Relaxed structures: Fm-3m SrF2(110) on Pm-3m Mg3NF3(100)

3 cells of SrF2(110) on 4 of Mg3NF3(100), with [001] along [011]; the film is strained by +2.4% and −3.4% in the plane and +0.7% along its normal. The learned potential PET-MAD placed the film on the substrate, for up to three pairs of terminations. DFT then relaxed up to 6 Å on each side of the interface, with the rest of the substrate held and the rest of the film rigid, and the same atoms of each slab alone.

The interface (114 F, 60 Mg, 20 N and 27 Sr atoms), relaxed in r2SCAN+rVV10:
221
Lattice="4.1812 4.1812 0 -8.3625 8.3625 0 0 0 51.2" pbc="T T F"
F -0.005 4.178 6.635
F 4.177 4.178 6.635
F -4.186 8.36 6.635
F -0.005 8.36 6.635
Mg -0.005 2.087 6.845
Mg -2.096 4.178 6.845
Mg 2.085 4.178 6.845
Mg -4.186 6.269 6.845
Mg -0.005 6.269 6.845
Mg -6.277 8.359 6.845
Mg -2.096 8.359 6.845
Mg -4.186 10.45 6.845
N 2.085 2.088 6.883
N -2.096 6.269 6.883
N 2.085 6.269 6.883
N -2.096 10.45 6.883
F -0.003 2.087 8.982
Mg 2.087 2.088 8.975
F -2.096 4.179 8.982
F 2.086 4.179 8.982
F -4.184 6.269 8.982
Mg -2.095 6.269 8.975
F -0.003 6.269 8.982
Mg 2.086 6.269 8.975
F -6.277 8.36 8.982
F -2.095 8.36 8.982
F -4.184 10.45 8.982
Mg -2.095 10.45 8.975
F 0 0 11.088
Mg -0.001 2.089 11.077
N 2.09 2.09 11.084
F -4.182 4.181 11.088
Mg -2.091 4.18 11.076
F 0 4.181 11.088
Mg 2.09 4.18 11.076
Mg -4.182 6.27 11.077
N -2.091 6.271 11.084
Mg -0.001 6.27 11.077
N 2.09 6.271 11.084
Mg -6.272 8.361 11.076
F -4.182 8.362 11.088
Mg -2.091 8.361 11.076
Mg -4.182 10.451 11.077
N -2.091 10.452 11.084
Mg -2.091 2.091 13.179
F 0 2.091 13.179
Mg 2.091 2.091 13.179
F -2.091 4.181 13.179
F 2.091 4.181 13.179
Mg -6.272 6.272 13.179
F -4.181 6.272 13.179
Mg -2.091 6.272 13.179
F 0 6.272 13.179
F -6.272 8.363 13.179
F -2.091 8.363 13.179
F -4.181 10.453 13.179
F 0 0 15.27
N -2.091 2.091 15.27
Mg 0 2.091 15.27
N 2.091 2.091 15.27
F -4.181 4.181 15.27
Mg -2.091 4.181 15.27
F 0 4.181 15.27
Mg 2.091 4.181 15.27
N -6.272 6.272 15.27
Mg -4.181 6.272 15.27
N -2.091 6.272 15.27
Mg 0 6.272 15.27
Mg -6.272 8.363 15.27
F -4.181 8.363 15.27
Mg -2.091 8.363 15.27
Mg -4.181 10.453 15.27
Mg -2.091 2.091 17.36
F 0 2.091 17.36
Mg 2.091 2.091 17.36
F -2.091 4.181 17.36
F 2.091 4.181 17.36
Mg -6.272 6.272 17.36
F -4.181 6.272 17.36
Mg -2.091 6.272 17.36
F 0 6.272 17.36
F -6.272 8.363 17.36
F -2.091 8.363 17.36
F -4.181 10.453 17.36
F 0 0 19.451
N -2.091 2.091 19.451
Mg 0 2.091 19.451
N 2.091 2.091 19.451
F -4.181 4.181 19.451
Mg -2.091 4.181 19.451
F 0 4.181 19.451
Mg 2.091 4.181 19.451
N -6.272 6.272 19.451
Mg -4.181 6.272 19.451
N -2.091 6.272 19.451
Mg 0 6.272 19.451
Mg -6.272 8.363 19.451
F -4.181 8.363 19.451
Mg -2.091 8.363 19.451
Mg -4.181 10.453 19.451
Mg -6.26 6.286 21.506
F -4.163 6.263 21.527
F -2.078 8.348 21.52
F -6.284 8.382 21.528
F -4.196 10.469 21.521
Mg -2.075 2.106 21.594
F -0.013 2.098 21.586
Mg 2.051 2.106 21.557
F -2.083 4.168 21.585
F 2.084 4.196 21.586
Mg -2.075 6.233 21.555
F 0.014 6.264 21.585
N -6.264 6.281 23.539
Mg -4.177 6.282 23.614
Mg -6.262 8.368 23.618
F -4.178 8.367 23.562
Mg -2.09 8.367 23.561
Mg -4.177 10.455 23.564
F -4.181 4.193 23.653
Mg 2.1 4.167 23.699
N -2.103 6.288 23.666
Mg -0.017 6.282 23.697
F -8.351 8.364 23.658
N -6.255 10.443 23.669
Mg 0.011 2.088 23.796
Mg -2.096 4.193 23.792
F -0.003 4.18 23.753
N 2.087 6.27 23.761
Mg -2.144 10.396 25.529
F -2.137 8.46 25.639
F -4.083 10.406 25.645
F 2.157 4.111 25.803
Mg 1.901 6.093 25.844
F -0.08 6.336 25.801
F -4.302 6.378 25.766
Mg -2.116 6.489 25.771
F -6.168 8.239 25.772
Mg -6.056 10.437 25.775
F 0.155 1.998 25.876
F -2.186 4.332 25.875
F 2.023 6.218 27.806
F -2.494 6.819 27.753
F -5.736 10.064 27.755
Sr -5.014 7.55 28.01
Sr 0.264 1.693 28.273
Sr -2.514 4.46 28.27
F -4.835 5.16 28.297
F -7.402 7.736 28.304
F -0.171 4.033 28.39
F -4.121 8.444 30.012
Sr 0.961 5.164 30.148
Sr -1.688 8.102 30.114
Sr -4.461 10.879 30.115
F 1.431 2.703 30.21
F 3.391 4.922 30.209
F -1.503 5.631 30.209
F 0.716 7.593 30.208
F -6.214 6.348 30.267
Sr 0.357 1.762 32.246
F 0.009 4.213 32.215
Sr -2.442 4.56 32.246
F -4.867 4.883 32.219
F 2.072 6.276 32.236
F -2.771 7.057 32.202
Sr -5.21 7.356 32.219
F -7.683 7.699 32.219
F -5.509 9.795 32.202
F -0.669 0.75 34.272
F 1.385 2.801 34.272
F -3.457 3.537 34.272
Sr 1.055 5.259 34.272
F -1.402 5.589 34.272
F -6.244 6.325 34.272
Sr -1.733 8.047 34.272
F -4.189 8.376 34.272
Sr -4.52 10.834 34.272
Sr 0.358 1.775 36.328
F -2.099 2.105 36.328
F 0.028 4.234 36.328
Sr -2.429 4.562 36.328
F -4.886 4.892 36.328
F -2.76 7.022 36.328
Sr -5.217 7.35 36.328
F -7.674 7.68 36.328
F -5.547 9.809 36.328
F -0.669 0.75 38.384
F 1.385 2.801 38.384
F -3.457 3.537 38.384
Sr 1.055 5.259 38.384
F -1.402 5.589 38.384
F -6.244 6.325 38.384
Sr -1.733 8.047 38.384
F -4.189 8.376 38.384
Sr -4.52 10.834 38.384
Sr 0.358 1.776 40.416
Sr -2.43 4.563 40.416
Sr -5.217 7.351 40.416
F -2.099 2.104 40.453
F 0.032 4.237 40.451
F -4.887 4.892 40.453
F -2.755 7.024 40.451
F -7.674 7.679 40.453
F -5.543 9.812 40.451
F -0.671 0.744 42.464
F 1.39 2.803 42.462
F -3.458 3.532 42.464
F -1.398 5.591 42.462
F -6.245 6.319 42.464
F -4.185 8.378 42.462
Sr 1.055 5.258 42.564
Sr -1.732 8.045 42.564
Sr -4.519 10.833 42.564
Sr 0.36 1.774 44.387
Sr -2.427 4.561 44.387
Sr -5.215 7.349 44.387
F -2.022 2.177 44.541
F -0.042 4.16 44.532
F -4.81 4.965 44.541
F -2.829 6.948 44.532
F -7.597 7.752 44.541
F -5.617 9.735 44.532

The strained slab of Fm-3m SrF2(110) alone (54 F and 27 Sr atoms), relaxed in r2SCAN+rVV10:
81
Lattice="4.1812 4.1812 0 -8.3625 8.3625 0 0 0 30.24" pbc="T T F"
F -2.011 2.192 6.908
F -0.032 4.174 6.913
F -4.799 4.979 6.908
F -2.819 6.961 6.913
F -7.587 7.767 6.908
F -5.606 9.749 6.913
Sr 0.371 1.789 7.064
Sr -2.416 4.576 7.064
Sr -5.204 7.364 7.064
Sr 1.067 5.274 8.881
Sr -1.721 8.061 8.881
Sr -4.508 10.849 8.881
F -0.659 0.76 8.982
F 1.402 2.821 8.983
F -3.447 3.547 8.982
F -1.385 5.608 8.983
F -6.234 6.335 8.982
F -4.173 8.396 8.983
Sr 0.369 1.79 11.031
F -2.089 2.118 10.998
F 0.042 4.251 10.999
Sr -2.419 4.577 11.031
F -4.877 4.906 10.998
F -2.746 7.038 10.999
Sr -5.206 7.365 11.031
F -7.664 7.693 10.998
F -5.533 9.826 10.999
F -0.659 0.764 13.064
F 1.396 2.816 13.064
F -3.446 3.552 13.064
Sr 1.065 5.274 13.064
F -1.392 5.604 13.064
F -6.234 6.339 13.064
Sr -1.722 8.061 13.064
F -4.179 8.391 13.064
Sr -4.51 10.849 13.064
Sr 0.368 1.79 15.12
F -2.089 2.119 15.12
F 0.038 4.249 15.12
Sr -2.419 4.577 15.12
F -4.876 4.907 15.12
F -2.749 7.036 15.12
Sr -5.207 7.365 15.12
F -7.664 7.694 15.12
F -5.537 9.824 15.12
F -0.659 0.764 17.175
F 1.396 2.816 17.176
F -3.446 3.552 17.175
Sr 1.065 5.274 17.176
F -1.392 5.604 17.176
F -6.234 6.339 17.175
Sr -1.722 8.061 17.176
F -4.179 8.391 17.176
Sr -4.51 10.849 17.176
Sr 0.368 1.791 19.208
F -2.089 2.119 19.244
F 0.042 4.252 19.243
Sr -2.42 4.578 19.208
F -4.877 4.906 19.244
F -2.745 7.039 19.243
Sr -5.207 7.366 19.208
F -7.664 7.694 19.244
F -5.532 9.826 19.243
F -0.66 0.759 21.256
F 1.4 2.818 21.253
F -3.448 3.546 21.256
F -1.387 5.606 21.253
F -6.235 6.334 21.256
F -4.175 8.393 21.253
Sr 1.066 5.272 21.355
Sr -1.722 8.06 21.355
Sr -4.509 10.847 21.355
Sr 0.37 1.788 23.178
Sr -2.417 4.576 23.178
Sr -5.205 7.363 23.178
F -2.012 2.192 23.332
F -0.031 4.175 23.324
F -4.8 4.979 23.332
F -2.819 6.962 23.324
F -7.587 7.767 23.332
F -5.606 9.75 23.324

The interface (114 F, 60 Mg, 20 N and 27 Sr atoms), relaxed in r2SCAN+rVV10:
221
Lattice="4.1812 4.1812 0 -8.3625 8.3625 0 0 0 51.2" pbc="T T F"
F -0.005 2.088 6.617
F -2.097 4.179 6.616
F 2.084 4.179 6.616
F -4.186 6.27 6.617
F -0.005 6.27 6.617
F -6.278 8.361 6.616
F -2.097 8.361 6.616
F -4.186 10.451 6.617
Mg 2.087 2.087 6.686
Mg -2.095 6.268 6.686
Mg 2.087 6.268 6.686
Mg -2.095 10.449 6.686
Mg -0.003 2.087 8.713
N 2.087 2.088 8.739
Mg -2.096 4.179 8.711
Mg 2.085 4.179 8.711
Mg -4.185 6.269 8.713
N -2.094 6.269 8.739
Mg -0.004 6.269 8.713
N 2.087 6.269 8.739
Mg -6.277 8.36 8.711
Mg -2.096 8.36 8.711
Mg -4.185 10.45 8.713
N -2.094 10.451 8.739
F -0.004 4.179 8.751
F 4.178 4.179 8.751
F -4.185 8.361 8.751
F -0.004 8.361 8.751
F -0.002 2.089 10.83
Mg 2.089 2.089 10.83
F -2.094 4.18 10.831
F 2.087 4.18 10.831
F -4.183 6.271 10.83
Mg -2.092 6.271 10.83
F -0.002 6.271 10.83
Mg 2.089 6.271 10.83
F -6.276 8.361 10.831
F -2.094 8.361 10.831
F -4.183 10.452 10.83
Mg -2.092 10.452 10.83
F 0 0 12.926
N -2.091 2.091 12.926
Mg 0 2.091 12.926
N 2.091 2.091 12.926
F -4.181 4.181 12.926
Mg -2.091 4.181 12.926
F 0 4.181 12.926
Mg 2.091 4.181 12.926
N -6.272 6.272 12.926
Mg -4.181 6.272 12.926
N -2.091 6.272 12.926
Mg 0 6.272 12.926
Mg -6.272 8.363 12.926
F -4.181 8.363 12.926
Mg -2.091 8.363 12.926
Mg -4.181 10.453 12.926
Mg -2.091 2.091 15.016
F 0 2.091 15.016
Mg 2.091 2.091 15.016
F -2.091 4.181 15.016
F 2.091 4.181 15.016
Mg -6.272 6.272 15.016
F -4.181 6.272 15.016
Mg -2.091 6.272 15.016
F 0 6.272 15.016
F -6.272 8.363 15.016
F -2.091 8.363 15.016
F -4.181 10.453 15.016
F 0 0 17.107
N -2.091 2.091 17.107
Mg 0 2.091 17.107
N 2.091 2.091 17.107
F -4.181 4.181 17.107
Mg -2.091 4.181 17.107
F 0 4.181 17.107
Mg 2.091 4.181 17.107
N -6.272 6.272 17.107
Mg -4.181 6.272 17.107
N -2.091 6.272 17.107
Mg 0 6.272 17.107
Mg -6.272 8.363 17.107
F -4.181 8.363 17.107
Mg -2.091 8.363 17.107
Mg -4.181 10.453 17.107
Mg -2.091 2.091 19.198
F 0 2.091 19.198
Mg 2.091 2.091 19.198
F -2.091 4.181 19.198
F 2.091 4.181 19.198
Mg -6.272 6.272 19.198
F -4.181 6.272 19.198
Mg -2.091 6.272 19.198
F 0 6.272 19.198
F -6.272 8.363 19.198
F -2.091 8.363 19.198
F -4.181 10.453 19.198
N -2.089 2.09 21.27
Mg 0.013 2.085 21.281
F -4.182 4.182 21.294
Mg -2.097 4.193 21.28
F 0.001 4.181 21.3
Mg 2.098 4.168 21.281
N -6.271 6.272 21.322
Mg -4.2 6.276 21.319
N -2.105 6.287 21.306
Mg -0.011 6.277 21.28
Mg -6.268 8.343 21.32
F -8.361 8.361 21.298
F -4.181 8.363 21.326
Mg -2.093 8.382 21.319
N -6.256 10.438 21.308
Mg -4.161 10.449 21.32
Mg -2.088 2.089 23.32
F -2.109 4.173 23.345
F 0.009 6.291 23.345
F -0.006 2.069 23.35
F 2.113 4.189 23.35
Mg -2.184 6.367 23.404
Mg -6.178 10.359 23.409
Mg -6.271 6.272 23.546
F -4.215 6.278 23.466
F -6.267 8.328 23.467
F -2.094 8.398 23.466
F -4.145 10.449 23.469
Mg 0.005 2.142 25.345
Mg -2.039 4.186 25.334
Mg 2.042 4.178 25.346
Mg -0.003 6.222 25.335
N -2.091 2.093 25.442
F 0.002 4.182 25.384
N 2.057 2.126 25.477
N -2.053 6.236 25.47
F -0.06 0.062 25.845
F -4.117 4.119 25.834
N -6.268 6.271 25.751
Mg -4.107 6.256 25.839
Mg -2.071 8.29 25.84
Mg -6.282 8.432 25.846
Mg -4.249 10.466 25.844
F -4.177 8.361 26.063
F -3.888 5.931 27.982
F -1.745 8.073 27.981
F -6.59 8.636 27.986
F -4.451 10.777 27.986
Sr -3.426 3.434 28.25
Sr -0.718 0.725 28.265
F -1.042 3.106 28.282
F 1.082 5.231 28.284
Sr -6.259 6.263 28.334
Sr -2.773 6.96 30.086
Sr -5.556 9.743 30.094
F 0.387 1.681 30.208
F 2.508 3.801 30.209
Sr 0.017 4.171 30.169
F -2.473 4.54 30.199
F -0.351 6.663 30.199
F -5.197 7.319 30.238
F -3.132 9.384 30.239
F -1.017 3.136 32.234
F 1.051 5.205 32.234
F -3.795 5.936 32.224
F -1.749 7.982 32.224
F -6.578 8.719 32.226
F -4.531 10.766 32.226
Sr -0.671 0.678 32.259
Sr -3.475 3.482 32.255
Sr -6.253 6.26 32.27
F 0.349 1.711 34.288
F 2.475 3.841 34.287
Sr 0.018 4.169 34.287
F -2.439 4.499 34.288
F -0.312 6.628 34.287
Sr -2.769 6.957 34.287
F -5.226 7.286 34.288
F -3.1 9.416 34.287
Sr -5.557 9.744 34.287
Sr -0.679 0.685 36.343
F -1.009 3.144 36.343
Sr -3.466 3.472 36.343
F 1.046 5.196 36.343
F -3.796 5.931 36.343
Sr -6.254 6.26 36.343
F -1.742 7.983 36.343
F -6.584 8.719 36.343
F -4.529 10.771 36.343
F 0.349 1.711 38.399
F 2.475 3.841 38.399
Sr 0.018 4.169 38.399
F -2.439 4.499 38.399
F -0.312 6.628 38.399
Sr -2.769 6.957 38.399
F -5.226 7.286 38.399
F -3.1 9.416 38.399
Sr -5.557 9.744 38.399
Sr -0.679 0.686 40.431
Sr -3.467 3.473 40.431
Sr -6.254 6.261 40.431
F -1.005 3.147 40.467
F 1.045 5.195 40.468
F -3.792 5.934 40.467
F -1.742 7.983 40.468
F -6.58 8.722 40.467
F -4.53 10.77 40.468
F 0.353 1.713 42.477
F 2.474 3.835 42.48
F -2.434 4.501 42.477
F -0.314 6.623 42.48
F -5.222 7.288 42.477
F -3.101 9.41 42.48
Sr 0.019 4.168 42.579
Sr -2.769 6.955 42.579
Sr -5.556 9.743 42.579
Sr -0.677 0.684 44.402
Sr -3.464 3.471 44.402
Sr -6.252 6.258 44.402
F -1.078 3.07 44.548
F -3.866 5.857 44.548
F -6.653 8.645 44.548
F 1.122 5.268 44.556
F -1.665 8.056 44.556
F -4.453 10.843 44.556
